Relaxed structures from a DFT study of Ti substituting for Al at the Σ5 (310)[001] symmetric tilt grain boundary in L12 Al3Sc

They can include metastable forms and reference structures, such as a clean host or a free molecule. Learned potentials proposed many of the starting structures, and made any amorphous part.

A periodic cell (Al131Sc44Ti), relaxed in r2SCAN with the first 24 atoms held:
176
Lattice="8.1732 0 0 4.0866 12.923 0 0 0 29.1493" pbc="T T T"
Al 3.065 8.679 0.652
Al 7.152 8.679 0.652
Al 3.065 2.18 0.864
Al 7.152 2.18 0.864
Al 1.022 0.281 1.239
Al 5.108 0.281 1.239
Al 5.108 6.674 1.205
Al 9.195 6.674 1.205
Al 3.065 4.714 1.862
Al 7.152 4.714 1.862
Sc 7.152 11.267 1.947
Sc 11.238 11.267 1.947
Al 3.065 8.885 27.265
Al 7.152 8.885 27.265
Al 3.065 2.257 27.366
Al 7.152 2.257 27.366
Sc 5.108 10.694 28.375
Sc 9.195 10.694 28.375
Al 7.152 12.734 28.604
Al 11.238 12.734 28.604
Sc 5.108 3.984 28.725
Sc 9.195 3.984 28.725
Al 3.065 6.12 28.768
Al 7.152 6.12 28.768
Al 5.107 9.31 2.433
Al 9.195 9.31 2.433
Al 1.022 2.918 2.506
Al 5.109 2.918 2.506
Sc 3.065 7.354 3.22
Sc 7.152 7.355 3.219
Al 3.065 0.918 3.259
Al 7.152 0.919 3.258
Al 5.108 5.426 3.857
Al 9.195 5.426 3.856
Al 5.108 11.903 3.855
Al 9.193 11.903 3.855
Sc 3.065 3.514 4.54
Sc 7.152 3.515 4.54
Al 7.151 9.945 4.492
Al 11.238 9.945 4.491
Al 1.021 1.559 5.158
Al 5.109 1.559 5.158
Al 5.108 8.011 5.153
Al 9.195 8.01 5.153
Al 3.064 6.074 5.82
Al 7.15 6.077 5.818
Sc 7.15 12.536 5.799
Sc 11.237 12.536 5.792
Al 5.108 10.588 6.434
Al 9.195 10.588 6.435
Al 5.108 4.146 6.475
Al 9.194 4.145 6.474
Al 3.064 2.194 7.112
Al 7.15 2.197 7.111
Sc 3.064 8.648 7.115
Sc 7.15 8.651 7.115
Al 1.022 0.252 7.743
Al 5.105 0.253 7.743
Al 5.106 6.711 7.753
Al 9.195 6.711 7.753
Sc 3.062 4.766 8.431
Sc 7.149 4.78 8.424
Al 7.15 11.238 8.382
Al 11.237 11.23 8.376
Al 1.018 2.832 9.076
Al 5.107 2.832 9.075
Al 5.111 9.291 9.051
Al 9.188 9.291 9.05
Sc 3.063 0.878 9.668
Sc 7.149 0.889 9.652
Al 3.062 7.336 9.747
Al 7.15 7.342 9.755
Al 5.106 5.458 10.368
Al 9.191 5.457 10.368
Al 5.064 11.904 10.364
Al 9.234 11.904 10.363
Sc 7.15 9.944 10.913
Sc 11.236 9.911 10.93
Al 3.062 3.409 11.018
Al 7.149 3.423 11.014
Al 0.964 1.473 11.669
Al 5.162 1.472 11.669
Al 5.128 8.036 11.763
Al 9.171 8.037 11.763
Al 7.15 12.502 12.298
Sc 3.063 6.01 12.383
Sc 7.15 5.993 12.395
Ti 11.237 12.406 12.46
Al 5.1 4.016 12.677
Al 9.199 4.016 12.678
Al 5.117 10.66 12.788
Al 9.183 10.659 12.788
Sc 3.063 2.265 13.822
Sc 7.149 2.289 13.863
Al 1.045 0.241 14.015
Al 5.082 0.241 14.014
Sc 3.064 8.997 14.146
Sc 7.15 8.981 14.149
Al 5.108 6.841 14.2
Al 9.195 6.841 14.201
Al 5.103 4.284 15.211
Al 9.202 4.284 15.211
Al 5.104 10.764 15.418
Al 9.195 10.764 15.418
Al 11.238 12.664 15.687
Al 3.066 6.279 15.778
Al 7.152 6.264 15.777
Al 7.151 12.649 15.772
Al 5.113 8.237 16.443
Al 9.193 8.236 16.444
Sc 1.036 1.692 16.526
Sc 5.094 1.691 16.525
Al 3.066 3.642 17.01
Al 7.152 3.633 16.999
Al 7.15 10.021 17.084
Al 11.237 10.032 17.065
Sc 5.109 5.588 17.789
Sc 9.195 5.587 17.79
Al 5.103 12.017 17.808
Al 9.2 12.017 17.809
Al 3.066 1.035 18.419
Al 7.152 1.042 18.412
Al 3.065 7.516 18.421
Al 7.152 7.512 18.429
Al 1.024 2.996 19.06
Al 5.108 2.996 19.06
Sc 5.109 9.425 19.109
Sc 9.193 9.425 19.109
Al 3.064 4.928 19.72
Al 7.151 4.926 19.72
Al 7.15 11.373 19.725
Al 11.237 11.373 19.715
Sc 1.02 0.393 20.346
Sc 5.111 0.393 20.346
Al 5.109 6.857 20.388
Al 9.195 6.857 20.388
Al 3.064 2.337 21.005
Al 7.151 2.338 21.003
Al 3.065 8.789 21.041
Al 7.151 8.786 21.046
Sc 5.109 4.281 21.681
Sc 9.195 4.281 21.681
Al 5.11 10.732 21.678
Al 9.193 10.732 21.679
Al 3.065 6.214 22.317
Al 7.152 6.215 22.317
Al 7.152 12.665 22.3
Al 11.239 12.664 22.299
Al 1.022 1.688 22.936
Al 5.108 1.688 22.936
Sc 5.107 8.149 22.995
Sc 9.197 8.149 22.995
Al 3.066 3.636 23.615
Al 7.152 3.637 23.615
Al 7.152 10.086 23.639
Al 11.239 10.086 23.641
Sc 5.108 12.037 24.245
Sc 9.196 12.037 24.245
Al 5.108 5.572 24.316
Al 9.195 5.571 24.316
Al 3.066 1.029 24.873
Al 7.152 1.03 24.874
Al 3.067 7.464 24.938
Al 7.153 7.464 24.937
Sc 1.022 2.969 25.483
Sc 5.108 2.969 25.483
Al 5.108 9.489 25.589
Al 9.195 9.49 25.589
Al 7.151 11.405 26.224
Al 11.238 11.405 26.225
Al 3.066 4.863 26.338
Al 7.153 4.864 26.339
Al 1.021 0.448 26.895
Al 5.108 0.448 26.894
Sc 5.108 6.901 26.942
Sc 9.195 6.901 26.942

A periodic cell (Al131Sc44Ti), relaxed in r2SCAN with the first 24 atoms held:
176
Lattice="8.1732 0 0 4.0866 12.923 0 0 0 29.1493" pbc="T T T"
Al 3.065 8.679 0.652
Al 7.152 8.679 0.652
Al 3.065 2.18 0.864
Al 7.152 2.18 0.864
Al 1.022 0.281 1.239
Al 5.108 0.281 1.239
Al 5.108 6.674 1.205
Al 9.195 6.674 1.205
Al 3.065 4.714 1.862
Al 7.152 4.714 1.862
Sc 7.152 11.267 1.947
Sc 11.238 11.267 1.947
Al 3.065 8.885 27.265
Al 7.152 8.885 27.265
Al 3.065 2.257 27.366
Al 7.152 2.257 27.366
Sc 5.108 10.694 28.375
Sc 9.195 10.694 28.375
Al 7.152 12.734 28.604
Al 11.238 12.734 28.604
Sc 5.108 3.984 28.725
Sc 9.195 3.984 28.725
Al 3.065 6.12 28.768
Al 7.152 6.12 28.768
Al 5.108 9.311 2.432
Al 9.194 9.31 2.432
Al 1.022 2.919 2.5
Al 5.109 2.919 2.5
Sc 3.066 7.356 3.216
Sc 7.152 7.356 3.216
Al 3.065 0.918 3.251
Al 7.153 0.918 3.251
Al 5.108 5.429 3.848
Al 9.195 5.428 3.849
Al 5.107 11.904 3.848
Al 9.194 11.901 3.848
Sc 3.067 3.516 4.53
Sc 7.151 3.516 4.53
Al 7.152 9.943 4.488
Al 11.237 9.943 4.489
Al 1.022 1.56 5.145
Al 5.108 1.561 5.143
Al 5.108 8.011 5.149
Al 9.195 8.01 5.148
Al 3.064 6.078 5.812
Al 7.151 6.078 5.812
Sc 7.152 12.536 5.78
Sc 11.236 12.537 5.78
Al 5.108 10.588 6.433
Al 9.194 10.586 6.432
Al 5.108 4.148 6.463
Al 9.194 4.146 6.46
Al 3.062 2.197 7.094
Al 7.153 2.197 7.094
Sc 3.064 8.644 7.114
Sc 7.151 8.644 7.115
Al 1.02 0.257 7.714
Al 5.107 0.258 7.72
Al 5.107 6.713 7.753
Al 9.194 6.712 7.75
Sc 3.063 4.778 8.408
Sc 7.15 4.778 8.408
Al 7.149 11.233 8.36
Al 11.237 11.233 8.36
Al 1.02 2.833 9.037
Al 9.193 9.28 9.046
Al 5.106 2.84 9.06
Al 5.107 9.273 9.05
Sc 3.063 0.877 9.648
Sc 7.149 0.878 9.648
Al 3.063 7.341 9.766
Al 7.152 7.341 9.766
Al 5.106 11.888 10.287
Al 9.193 11.888 10.291
Al 9.192 5.437 10.373
Al 5.106 5.455 10.37
Sc 7.152 9.952 10.908
Sc 11.235 9.952 10.907
Al 3.055 3.425 10.988
Al 7.158 3.425 10.989
Al 1.021 1.503 11.607
Al 5.107 1.505 11.627
Al 5.107 8.053 11.776
Al 9.194 8.053 11.793
Al 7.15 12.48 12.309
Al 11.236 12.48 12.309
Sc 3.05 5.984 12.423
Sc 7.165 5.986 12.423
Al 5.107 4.005 12.66
Al 9.194 3.994 12.68
Al 5.107 10.667 12.784
Al 9.194 10.678 12.781
Sc 3.053 2.235 13.784
Sc 7.16 2.237 13.788
Al 1.02 0.199 14.017
Al 5.107 0.205 14.017
Al 9.195 6.832 14.205
Al 5.109 6.858 14.214
Sc 3.065 8.996 14.164
Sc 7.152 8.996 14.162
Al 5.102 4.3 15.191
Ti 9.202 4.311 15.227
Al 5.108 10.77 15.447
Al 9.195 10.779 15.441
Al 3.04 6.262 15.771
Al 7.179 6.256 15.769
Al 7.158 12.646 15.818
Al 11.234 12.646 15.82
Al 9.198 8.245 16.434
Sc 1.023 1.657 16.514
Sc 5.109 1.672 16.514
Al 5.11 8.235 16.451
Al 3.041 3.628 17.022
Al 7.177 3.63 17.014
Al 7.151 10.039 17.09
Al 11.238 10.038 17.089
Sc 5.109 5.591 17.812
Sc 9.196 5.594 17.82
Al 5.109 12.02 17.84
Al 9.195 12.024 17.843
Al 3.072 1.038 18.43
Al 7.146 1.039 18.43
Al 3.074 7.515 18.423
Al 7.143 7.515 18.422
Al 1.022 2.985 19.078
Al 5.11 2.992 19.061
Sc 5.108 9.424 19.123
Sc 9.195 9.423 19.121
Al 3.071 4.917 19.728
Al 7.146 4.918 19.728
Al 7.152 11.372 19.733
Al 11.237 11.373 19.733
Sc 1.023 0.39 20.37
Sc 5.11 0.395 20.37
Al 5.109 6.855 20.395
Al 9.195 6.856 20.402
Al 3.065 2.335 21.021
Al 7.151 2.334 21.021
Al 3.064 8.784 21.052
Al 7.153 8.784 21.053
Sc 5.109 4.276 21.688
Sc 9.195 4.277 21.692
Al 5.109 10.729 21.693
Al 9.196 10.729 21.692
Al 3.064 6.211 22.325
Al 7.154 6.212 22.325
Al 7.152 12.664 22.314
Al 11.239 12.664 22.314
Al 1.022 1.686 22.951
Al 5.109 1.687 22.95
Sc 5.109 8.143 23.001
Sc 9.196 8.145 23.004
Al 3.066 3.635 23.623
Al 7.152 3.635 23.623
Al 7.153 10.083 23.645
Al 11.239 10.084 23.645
Al 5.109 5.57 24.324
Al 9.195 5.571 24.324
Sc 5.109 12.036 24.255
Sc 9.196 12.036 24.256
Al 3.066 1.029 24.881
Al 7.153 1.029 24.881
Al 3.067 7.461 24.943
Al 7.154 7.461 24.943
Sc 1.022 2.969 25.49
Sc 5.109 2.969 25.491
Al 5.108 9.487 25.593
Al 9.195 9.488 25.593
Al 7.151 11.405 26.228
Al 11.238 11.404 26.228
Al 3.065 4.864 26.342
Al 7.153 4.864 26.343
Al 1.022 0.448 26.9
Al 5.108 0.449 26.899
Sc 5.108 6.903 26.946
Sc 9.195 6.902 26.946

A periodic cell (Al131Sc44Ti), relaxed in r2SCAN with the first 24 atoms held:
176
Lattice="8.1732 0 0 4.0866 12.923 0 0 0 29.1493" pbc="T T T"
Al 3.065 8.679 0.652
Al 7.152 8.679 0.652
Al 3.065 2.18 0.864
Al 7.152 2.18 0.864
Al 1.022 0.281 1.239
Al 5.108 0.281 1.239
Al 5.108 6.674 1.205
Al 9.195 6.674 1.205
Al 3.065 4.714 1.862
Al 7.152 4.714 1.862
Sc 7.152 11.267 1.947
Sc 11.238 11.267 1.947
Al 3.065 8.885 27.265
Al 7.152 8.885 27.265
Al 3.065 2.257 27.366
Al 7.152 2.257 27.366
Sc 5.108 10.694 28.375
Sc 9.195 10.694 28.375
Al 7.152 12.734 28.604
Al 11.238 12.734 28.604
Sc 5.108 3.984 28.725
Sc 9.195 3.984 28.725
Al 3.065 6.12 28.768
Al 7.152 6.12 28.768
Al 5.108 9.307 2.429
Al 9.195 9.308 2.432
Al 1.022 2.916 2.502
Al 5.109 2.916 2.503
Sc 3.064 7.349 3.217
Sc 7.152 7.349 3.217
Al 3.066 0.916 3.253
Al 7.151 0.916 3.253
Al 5.107 11.899 3.848
Al 9.194 11.902 3.847
Al 5.108 5.42 3.852
Al 9.194 5.419 3.851
Sc 3.064 3.508 4.535
Sc 7.153 3.508 4.535
Al 7.149 9.938 4.484
Al 11.238 9.938 4.484
Al 5.107 8.002 5.143
Al 9.194 8.001 5.145
Al 1.021 1.555 5.153
Al 5.107 1.555 5.15
Al 3.062 6.065 5.817
Al 7.152 6.064 5.817
Sc 7.15 12.532 5.781
Sc 11.236 12.532 5.781
Al 5.107 10.58 6.425
Al 9.194 10.582 6.427
Al 5.107 4.133 6.472
Al 9.194 4.132 6.475
Al 3.066 2.186 7.108
Al 7.146 2.186 7.109
Sc 3.063 8.634 7.1
Sc 7.149 8.634 7.1
Al 1.019 0.249 7.723
Al 5.106 0.25 7.726
Al 5.106 6.699 7.744
Al 9.193 6.698 7.75
Sc 3.063 4.76 8.43
Sc 7.148 4.759 8.43
Al 7.147 11.222 8.351
Al 11.237 11.223 8.351
Al 5.106 9.263 9.025
Al 9.192 9.268 9.03
Al 1.019 2.814 9.08
Al 5.105 2.819 9.072
Sc 3.065 0.861 9.661
Sc 7.146 0.861 9.662
Al 3.064 7.332 9.748
Al 7.147 7.333 9.748
Al 5.105 11.873 10.281
Al 9.192 11.881 10.31
Al 5.104 5.437 10.374
Al 9.191 5.443 10.369
Sc 7.152 9.933 10.883
Sc 11.231 9.932 10.883
Al 3.057 3.395 11.021
Al 7.154 3.396 11.021
Al 1.019 1.429 11.729
Al 5.106 1.472 11.655
Al 9.191 8.041 11.756
Al 5.106 8.063 11.782
Al 7.126 12.454 12.34
Al 11.259 12.453 12.344
Sc 3.058 5.99 12.385
Sc 7.154 5.988 12.385
Al 5.105 3.997 12.689
Al 9.193 3.981 12.674
Al 5.105 10.662 12.746
Al 9.193 10.646 12.771
Sc 3.063 2.206 13.817
Sc 7.149 2.204 13.817
Al 5.103 0.149 14.047
Sc 3.075 8.971 14.147
Sc 7.137 8.972 14.146
Ti 1.024 0.02 14.184
Al 5.107 6.812 14.184
Al 9.193 6.851 14.19
Al 5.11 4.275 15.218
Al 9.196 4.302 15.198
Al 9.191 10.723 15.434
Al 5.106 10.657 15.51
Al 3.061 6.282 15.777
Al 7.155 6.282 15.776
Al 7.161 12.648 15.88
Al 11.229 12.649 15.874
Al 5.109 8.206 16.436
Sc 1.022 1.748 16.532
Sc 5.111 1.712 16.537
Al 9.194 8.206 16.454
Al 3.079 3.662 17.017
Al 7.139 3.662 17.019
Al 7.193 10.02 17.102
Al 11.193 10.019 17.101
Sc 5.109 5.605 17.793
Sc 9.196 5.579 17.802
Al 9.195 12.031 17.823
Al 5.109 12.066 17.796
Al 3.078 1.053 18.436
Al 7.14 1.052 18.437
Al 3.059 7.517 18.434
Al 7.158 7.518 18.434
Al 1.023 3.009 19.085
Al 5.11 3.003 19.079
Sc 5.108 9.448 19.091
Sc 9.195 9.427 19.132
Al 3.067 4.932 19.731
Al 7.15 4.932 19.73
Al 7.158 11.385 19.733
Al 11.231 11.385 19.734
Sc 1.023 0.4 20.358
Sc 5.109 0.396 20.373
Al 5.109 6.872 20.393
Al 9.197 6.864 20.398
Al 3.065 2.349 21.018
Al 7.152 2.349 21.018
Al 3.068 8.794 21.049
Al 7.15 8.794 21.049
Sc 5.109 4.29 21.69
Sc 9.196 4.292 21.691
Al 5.109 10.737 21.678
Al 9.195 10.738 21.693
Al 3.067 6.224 22.323
Al 7.151 6.224 22.323
Al 7.152 12.67 22.311
Al 11.24 12.67 22.311
Al 1.022 1.694 22.947
Al 5.108 1.695 22.95
Sc 5.109 8.156 23
Sc 9.196 8.152 23.003
Al 3.066 3.643 23.623
Al 7.152 3.643 23.623
Al 7.153 10.091 23.645
Al 11.239 10.091 23.645
Al 5.108 5.577 24.322
Al 9.196 5.577 24.323
Sc 5.109 12.041 24.25
Sc 9.195 12.042 24.255
Al 3.065 1.035 24.878
Al 7.154 1.034 24.878
Al 3.067 7.467 24.942
Al 7.153 7.468 24.942
Sc 1.022 2.975 25.489
Sc 5.108 2.975 25.49
Al 5.108 9.493 25.592
Al 9.195 9.493 25.593
Al 7.151 11.407 26.228
Al 11.238 11.407 26.228
Al 3.066 4.866 26.343
Al 7.152 4.866 26.342
Al 1.021 0.451 26.898
Al 5.109 0.45 26.898
Sc 5.108 6.904 26.945
Sc 9.195 6.904 26.946

A periodic cell (Al131Sc44Ti, net moment 1.1 μB), relaxed in r2SCAN with the first 24 atoms held:
176
Lattice="8.1732 0 0 4.0866 12.923 0 0 0 29.1493" pbc="T T T"
Al 3.065 8.679 0.652
Al 7.152 8.679 0.652
Al 3.065 2.18 0.864
Al 7.152 2.18 0.864
Al 1.022 0.281 1.239
Al 5.108 0.281 1.239
Al 5.108 6.674 1.205
Al 9.195 6.674 1.205
Al 3.065 4.714 1.862
Al 7.152 4.714 1.862
Sc 7.152 11.267 1.947
Sc 11.238 11.267 1.947
Al 3.065 8.885 27.265
Al 7.152 8.885 27.265
Al 3.065 2.257 27.366
Al 7.152 2.257 27.366
Sc 5.108 10.694 28.375
Sc 9.195 10.694 28.375
Al 7.152 12.734 28.604
Al 11.238 12.734 28.604
Sc 5.108 3.984 28.725
Sc 9.195 3.984 28.725
Al 3.065 6.12 28.768
Al 7.152 6.12 28.768
Al 5.108 9.314 2.432
Al 9.194 9.313 2.432
Al 1.022 2.92 2.504
Al 5.109 2.921 2.503
Sc 3.065 7.361 3.216
Sc 7.152 7.36 3.217
Al 3.065 0.923 3.256
Al 7.152 0.923 3.256
Al 9.195 5.432 3.85
Al 5.108 5.432 3.85
Al 5.107 11.912 3.85
Al 9.194 11.912 3.851
Sc 3.065 3.521 4.538
Sc 7.152 3.521 4.538
Al 7.151 9.953 4.488
Al 11.237 9.954 4.489
Al 5.108 8.021 5.146
Al 9.195 8.021 5.145
Al 1.021 1.569 5.156
Al 5.108 1.569 5.156
Al 3.064 6.087 5.813
Al 7.15 6.087 5.813
Sc 11.237 12.549 5.79
Sc 7.15 12.551 5.786
Al 5.107 10.605 6.436
Al 9.194 10.605 6.436
Al 5.108 4.155 6.47
Al 9.194 4.155 6.469
Al 3.064 2.208 7.108
Al 7.15 2.207 7.116
Sc 3.063 8.664 7.106
Sc 7.15 8.664 7.106
Al 1.017 0.276 7.736
Al 5.109 0.276 7.736
Al 5.107 6.729 7.741
Al 9.193 6.729 7.742
Sc 3.062 4.792 8.419
Sc 7.149 4.795 8.415
Al 7.149 11.254 8.365
Al 11.236 11.255 8.376
Al 5.104 9.301 9.039
Al 9.195 9.301 9.039
Al 1.015 2.85 9.063
Al 5.11 2.851 9.062
Sc 3.062 0.896 9.671
Sc 7.149 0.893 9.706
Al 3.063 7.37 9.739
Al 7.149 7.366 9.734
Al 5.111 11.904 10.31
Al 9.187 11.905 10.311
Al 5.107 5.481 10.357
Al 9.189 5.481 10.356
Sc 7.15 9.96 10.896
Sc 11.236 9.967 10.911
Al 3.062 3.454 11.003
Al 7.149 3.458 11.007
Al 1.034 1.532 11.647
Al 5.092 1.532 11.647
Al 5.107 8.072 11.756
Al 9.191 8.072 11.756
Al 7.149 12.479 12.331
Sc 3.063 6.039 12.365
Sc 7.149 6.038 12.369
Al 11.235 12.464 12.398
Al 5.098 4.054 12.677
Al 9.201 4.055 12.678
Al 5.114 10.659 12.788
Al 9.185 10.659 12.789
Sc 3.063 2.263 13.768
Sc 7.149 2.271 13.773
Al 1.041 0.229 14.023
Al 5.082 0.23 14.023
Sc 7.149 8.966 14.144
Al 5.106 6.832 14.193
Al 9.195 6.832 14.192
Sc 3.063 8.973 14.157
Al 5.099 4.283 15.212
Al 9.206 4.283 15.213
Al 5.109 10.731 15.419
Al 9.191 10.729 15.421
Ti 11.235 12.542 15.685
Al 3.064 6.273 15.781
Al 7.152 6.29 15.785
Al 7.153 12.627 15.825
Sc 1.026 1.682 16.487
Sc 5.103 1.683 16.488
Al 5.113 8.218 16.455
Al 9.193 8.217 16.455
Al 3.064 3.624 17.01
Al 7.151 3.626 16.981
Al 7.15 10.04 17.092
Al 11.237 10.057 17.071
Sc 5.11 5.575 17.793
Sc 9.194 5.574 17.794
Al 5.029 12.006 17.785
Al 9.273 12.007 17.785
Al 3.064 0.99 18.404
Al 7.151 0.987 18.358
Al 3.065 7.513 18.418
Al 7.152 7.496 18.426
Al 1.009 2.965 19.051
Al 5.122 2.966 19.052
Sc 5.119 9.398 19.136
Sc 9.184 9.399 19.135
Al 3.065 4.905 19.715
Al 7.152 4.905 19.719
Al 11.237 11.35 19.733
Al 7.151 11.361 19.708
Sc 1.027 0.37 20.361
Sc 5.104 0.37 20.361
Al 5.106 6.836 20.394
Al 9.199 6.837 20.394
Al 3.064 2.32 20.994
Al 7.152 2.315 20.994
Al 3.065 8.772 21.054
Al 7.152 8.763 21.055
Sc 5.109 4.256 21.674
Sc 9.195 4.256 21.674
Al 5.111 10.714 21.689
Al 9.193 10.715 21.69
Al 3.065 6.196 22.319
Al 7.152 6.195 22.317
Al 11.239 12.646 22.305
Al 7.152 12.653 22.307
Al 1.024 1.673 22.939
Al 5.106 1.673 22.94
Sc 5.109 8.132 23.002
Sc 9.196 8.132 23.002
Al 3.066 3.621 23.613
Al 7.152 3.622 23.613
Al 7.153 10.074 23.645
Al 11.239 10.074 23.643
Al 5.11 5.558 24.316
Al 9.194 5.557 24.317
Sc 5.109 12.028 24.252
Sc 9.195 12.028 24.252
Al 3.066 1.021 24.876
Al 7.153 1.021 24.875
Al 3.067 7.452 24.94
Al 7.153 7.453 24.941
Sc 1.022 2.961 25.484
Sc 5.108 2.961 25.484
Al 5.108 9.482 25.591
Al 9.195 9.482 25.591
Al 7.151 11.4 26.227
Al 11.238 11.4 26.226
Al 3.065 4.857 26.339
Al 7.152 4.858 26.339
Al 1.022 0.445 26.896
Al 5.108 0.445 26.896
Sc 5.108 6.897 26.942
Sc 9.195 6.896 26.942

A periodic cell (Al131Sc44Ti, net moment 0.9 μB), relaxed in r2SCAN with the first 24 atoms held:
176
Lattice="8.1732 0 0 4.0866 12.923 0 0 0 29.1493" pbc="T T T"
Al 3.065 8.679 0.652
Al 7.152 8.679 0.652
Al 3.065 2.18 0.864
Al 7.152 2.18 0.864
Al 1.022 0.281 1.239
Al 5.108 0.281 1.239
Al 5.108 6.674 1.205
Al 9.195 6.674 1.205
Al 3.065 4.714 1.862
Al 7.152 4.714 1.862
Sc 7.152 11.267 1.947
Sc 11.238 11.267 1.947
Al 3.065 8.885 27.265
Al 7.152 8.885 27.265
Al 3.065 2.257 27.366
Al 7.152 2.257 27.366
Sc 5.108 10.694 28.375
Sc 9.195 10.694 28.375
Al 7.152 12.734 28.604
Al 11.238 12.734 28.604
Sc 5.108 3.984 28.725
Sc 9.195 3.984 28.725
Al 3.065 6.12 28.768
Al 7.152 6.12 28.768
Al 5.107 9.31 2.433
Al 9.195 9.31 2.433
Al 1.022 2.917 2.505
Al 5.109 2.918 2.506
Sc 3.065 7.354 3.22
Sc 7.152 7.355 3.219
Al 3.065 0.918 3.259
Al 7.152 0.919 3.258
Al 5.108 5.426 3.856
Al 9.195 5.426 3.856
Al 5.108 11.903 3.855
Al 9.193 11.903 3.855
Sc 3.065 3.514 4.54
Sc 7.152 3.515 4.54
Al 7.151 9.945 4.492
Al 11.237 9.945 4.49
Al 1.021 1.559 5.158
Al 5.109 1.559 5.158
Al 5.108 8.011 5.153
Al 9.195 8.01 5.153
Al 3.064 6.074 5.82
Al 7.15 6.077 5.818
Sc 7.15 12.536 5.799
Sc 11.237 12.536 5.791
Al 5.108 10.588 6.434
Al 9.195 10.587 6.435
Al 5.108 4.145 6.475
Al 9.194 4.145 6.474
Al 3.064 2.194 7.112
Al 7.15 2.197 7.111
Sc 3.064 8.648 7.114
Sc 7.15 8.651 7.115
Al 1.021 0.252 7.743
Al 5.106 0.253 7.742
Al 5.106 6.711 7.752
Al 9.195 6.711 7.753
Sc 3.062 4.766 8.431
Sc 7.149 4.78 8.424
Al 7.15 11.238 8.381
Al 11.237 11.23 8.375
Al 9.189 9.291 9.05
Al 1.017 2.832 9.075
Al 5.108 2.832 9.075
Al 5.111 9.291 9.05
Sc 3.063 0.879 9.666
Sc 7.149 0.887 9.656
Al 3.062 7.336 9.746
Al 7.15 7.342 9.753
Al 5.106 5.457 10.367
Al 9.191 5.457 10.367
Al 5.069 11.902 10.36
Al 9.229 11.903 10.358
Sc 7.15 9.942 10.911
Sc 11.236 9.915 10.931
Al 3.062 3.411 11.018
Al 7.149 3.422 11.015
Al 0.972 1.475 11.669
Al 5.154 1.474 11.669
Al 5.127 8.037 11.762
Al 9.172 8.038 11.762
Al 7.15 12.503 12.291
Sc 3.063 6.01 12.381
Sc 7.15 5.994 12.393
Ti 11.237 12.41 12.455
Al 5.1 4.018 12.679
Al 9.198 4.017 12.679
Al 5.122 10.658 12.789
Al 9.178 10.658 12.789
Sc 3.063 2.267 13.823
Sc 7.148 2.284 13.858
Al 1.057 0.235 14.02
Al 5.07 0.235 14.018
Sc 3.064 8.998 14.146
Sc 7.15 8.973 14.148
Al 5.107 6.837 14.198
Al 9.196 6.837 14.199
Al 5.104 4.282 15.213
Al 9.201 4.281 15.213
Al 5.11 10.76 15.421
Al 9.19 10.759 15.421
Al 11.238 12.657 15.687
Al 3.066 6.277 15.778
Al 7.152 6.262 15.776
Al 7.152 12.651 15.787
Al 5.112 8.233 16.441
Al 9.194 8.232 16.442
Sc 1.032 1.69 16.526
Sc 5.097 1.69 16.526
Al 3.065 3.639 17.009
Al 7.152 3.633 17.001
Al 7.15 10.02 17.084
Al 11.237 10.029 17.063
Sc 5.109 5.586 17.789
Sc 9.195 5.585 17.79
Al 5.101 12.017 17.81
Al 9.201 12.017 17.81
Al 3.066 1.035 18.419
Al 7.152 1.041 18.414
Al 3.065 7.514 18.422
Al 7.152 7.511 18.427
Al 1.024 2.995 19.061
Al 5.108 2.995 19.061
Sc 5.109 9.425 19.108
Sc 9.193 9.424 19.108
Al 3.064 4.927 19.721
Al 7.151 4.925 19.72
Al 7.15 11.373 19.726
Al 11.237 11.372 19.716
Sc 1.02 0.392 20.347
Sc 5.111 0.392 20.347
Al 5.109 6.857 20.387
Al 9.195 6.857 20.388
Al 3.065 2.337 21.006
Al 7.151 2.337 21.003
Al 3.065 8.788 21.041
Al 7.151 8.786 21.045
Sc 5.109 4.28 21.681
Sc 9.195 4.28 21.681
Al 5.11 10.731 21.678
Al 9.193 10.731 21.679
Al 3.065 6.213 22.317
Al 7.152 6.215 22.317
Al 7.152 12.665 22.3
Al 11.239 12.663 22.3
Al 1.022 1.687 22.937
Al 5.108 1.687 22.937
Sc 5.108 8.149 22.995
Sc 9.197 8.148 22.995
Al 3.066 3.636 23.615
Al 7.152 3.636 23.615
Al 7.153 10.085 23.639
Al 11.239 10.086 23.641
Sc 5.108 12.037 24.245
Sc 9.196 12.037 24.245
Al 5.108 5.571 24.316
Al 9.195 5.571 24.316
Al 3.066 1.029 24.873
Al 7.152 1.029 24.874
Al 3.067 7.464 24.938
Al 7.153 7.464 24.937
Sc 1.022 2.969 25.483
Sc 5.108 2.969 25.483
Al 5.108 9.489 25.589
Al 9.195 9.489 25.589
Al 7.151 11.405 26.224
Al 11.238 11.405 26.225
Al 3.065 4.863 26.338
Al 7.153 4.863 26.339
Al 1.021 0.448 26.895
Al 5.108 0.448 26.894
Sc 5.108 6.901 26.942
Sc 9.195 6.901 26.942
